Relaxed structures from a DFT study of these cases:
- cleavage on the (100) plane of IrAl (Pm-3m)
- the (100) surface of IrAl (Pm-3m)

They can include metastable forms, forms that only their symmetry keeps from distorting, and reference structures, such as a clean host or a free molecule. Many lattices were held, and may come from another functional. Learned potentials proposed many of the starting structures, and made any amorphous part.

The crystal (IrAl), relaxed in r2SCAN with the lattice free:
{"group": "Pm-3m", "cell": {"a": 2.991}, "sites": [["Al", "1b", 0.5, 0.5, 0.5], ["Ir", "1a", 0, 0, 0]]}

A slab (6 Al and 6 Ir atoms), relaxed in r2SCAN with the first 4 atoms held:
12
Lattice="2.9912 0 0 0 2.9912 0 0 0 29" pbc="T T F"
Ir 0 0 12.232
Al 1.495 1.496 13.728
Ir 0 0 15.224
Al 1.495 1.496 16.719
Ir 0 0 6.414
Al 1.495 1.496 7.658
Ir 0 0 9.285
Al 1.495 1.496 10.705
Ir 0 0 18.212
Al 1.495 1.496 19.751
Ir 0 0 21.308
Al 1.495 1.496 22.805

The crystal (IrAl), relaxed in PBEsol with the lattice free:
{"group": "Pm-3m", "cell": {"a": 2.989}, "sites": [["Al", "1b", 0.5, 0.5, 0.5], ["Ir", "1a", 0, 0, 0]]}

The crystal (IrAl), relaxed in RPBE with the lattice free:
{"group": "Pm-3m", "cell": {"a": 3.03}, "sites": [["Al", "1b", 0.5, 0.5, 0.5], ["Ir", "1a", 0, 0, 0]]}

A slab (12 Al and 12 Ir atoms), relaxed in r2SCAN with the first 8 atoms held:
24
Lattice="2.9912 -2.9912 0 2.9912 2.9912 0 0 0 29" pbc="T T F"
Ir 0 0 12.232
Ir 2.991 0 12.232
Al 1.496 -1.496 13.728
Al 1.496 1.496 13.728
Ir 0 0 15.224
Ir 2.991 0 15.224
Al 1.496 -1.496 16.719
Al 1.496 1.496 16.719
Ir 0 0 6.414
Ir 2.991 0 6.414
Al 1.496 -1.496 7.658
Al 1.496 1.496 7.658
Ir 0 0 9.286
Ir 2.991 0 9.286
Al 1.496 -1.496 10.705
Al 1.496 1.496 10.705
Ir 0 0 18.211
Ir 2.991 0 18.211
Al 1.496 -1.496 19.751
Al 1.496 1.496 19.751
Ir 0 0 21.304
Ir 2.991 0 21.304
Al 1.496 -1.496 22.804
Al 1.496 1.496 22.804

A slab (12 Al and 12 Ir atoms), relaxed in r2SCAN with the first 6 atoms held:
24
Lattice="2.9912 -2.9912 0 2.9912 2.9912 0 0 0 30.4" pbc="T T F"
Ir 0 0 13.728
Ir 2.991 0 13.728
Al 1.496 -1.496 15.224
Al 1.496 1.495 15.224
Ir 0 0 16.719
Ir 2.991 0 16.719
Al 1.496 1.495 6.469
Ir 0 0 7.759
Ir 2.991 0 7.759
Al 1.496 -1.496 9.083
Al 1.496 1.495 9.221
Ir 0 0 10.753
Ir 2.991 0 10.753
Al 1.496 -1.496 12.188
Al 1.496 1.495 12.204
Al 1.496 -1.496 18.243
Al 1.496 1.495 18.259
Ir 0 0 19.694
Ir 2.991 0 19.694
Al 1.496 -1.496 21.227
Al 1.496 1.495 21.364
Ir 0 0 22.688
Ir 2.991 0 22.688
Al 1.496 -1.496 23.978

A slab (12 Al and 12 Ir atoms), relaxed in r2SCAN with the first 8 atoms held:
24
Lattice="2.9912 0 0 0 5.9824 0 0 0 29" pbc="T T F"
Ir 0 0 12.232
Ir 0 2.991 12.232
Al 1.496 1.496 13.728
Al 1.496 4.487 13.728
Ir 0 0 15.224
Ir 0 2.991 15.224
Al 1.496 1.496 16.719
Al 1.496 4.487 16.719
Ir 0 0 6.403
Ir 0 2.991 6.403
Al 1.496 1.496 7.661
Al 1.496 4.487 7.661
Ir 0 0 9.282
Ir 0 2.991 9.282
Al 1.496 1.496 10.707
Al 1.496 4.487 10.707
Ir 0 0 18.211
Ir 0 2.991 18.211
Al 1.496 1.496 19.751
Al 1.496 4.487 19.751
Ir 0 0 21.305
Ir 0 2.991 21.305
Al 1.496 1.496 22.804
Al 1.496 4.487 22.804

A slab (12 Al and 12 Ir atoms), relaxed in r2SCAN with the first 6 atoms held:
24
Lattice="2.9912 0 0 0 5.9824 0 0 0 30.4" pbc="T T F"
Ir 0 0 13.728
Ir 0 2.991 13.728
Al 1.496 1.495 15.223
Al 1.496 4.486 15.223
Ir 0 0 16.719
Ir 0 2.991 16.719
Al 1.496 4.486 6.442
Ir 0 0.004 7.763
Ir 0 2.986 7.763
Al 1.496 1.495 9.147
Al 1.496 4.486 9.168
Ir 0 0.001 10.751
Ir 0 2.989 10.751
Al 1.496 1.495 12.199
Al 1.496 4.486 12.198
Al 1.496 1.495 18.248
Al 1.496 4.486 18.248
Ir 0 2.993 19.696
Ir 0 5.98 19.696
Al 1.496 1.495 21.278
Al 1.496 4.486 21.299
Ir 0 2.995 22.683
Ir 0 5.977 22.683
Al 1.496 1.495 24.004
